Relaxed crystal structures

Fe2Si2O7 (C2/m), relaxed in r2SCAN+U:
{"group": "C2/m", "cell": {"a": 6.326, "b": 8.229, "c": 4.659, "beta": 103.67}, "sites": [["Fe", "4g", 0, 0.3102, 0], ["Si", "4i", 0.2267, 0, 0.4055], ["O", "2c", 0, 0, 0.5], ["O", "4i", 0.4035, 0, 0.7249], ["O", "8j", 0.2337, 0.1637, 0.209]]}

ScB3O6 (P63/mmc), relaxed in r2SCAN+U:
{"group": "P6_3/mmc", "cell": {"a": 7.397, "c": 5.784}, "sites": [["Sc", "2a", 0, 0, 0], ["B", "6h", 0.2255, 0.451, 0.25], ["O", "6h", 0.1196, 0.2392, 0.25], ["O", "6h", 0.4407, 0.8814, 0.25]]}

FePO4 (P-1), relaxed in r2SCAN+U:
{"group": "P-1", "cell": {"a": 5.271, "b": 5.309, "c": 6.329, "alpha": 73.98, "beta": 86.1, "gamma": 66.71}, "sites": [["Fe", "2i", 0.1967, 0.252, 0.2074], ["P", "2i", 0.1732, 0.1265, 0.7316], ["O", "2i", 0.0736, 0.9534, 0.276], ["O", "2i", 0.0894, 0.352, 0.8683], ["O", "2i", 0.2457, 0.2597, 0.5031], ["O", "2i", 0.4221, 0.8663, 0.8544]]}
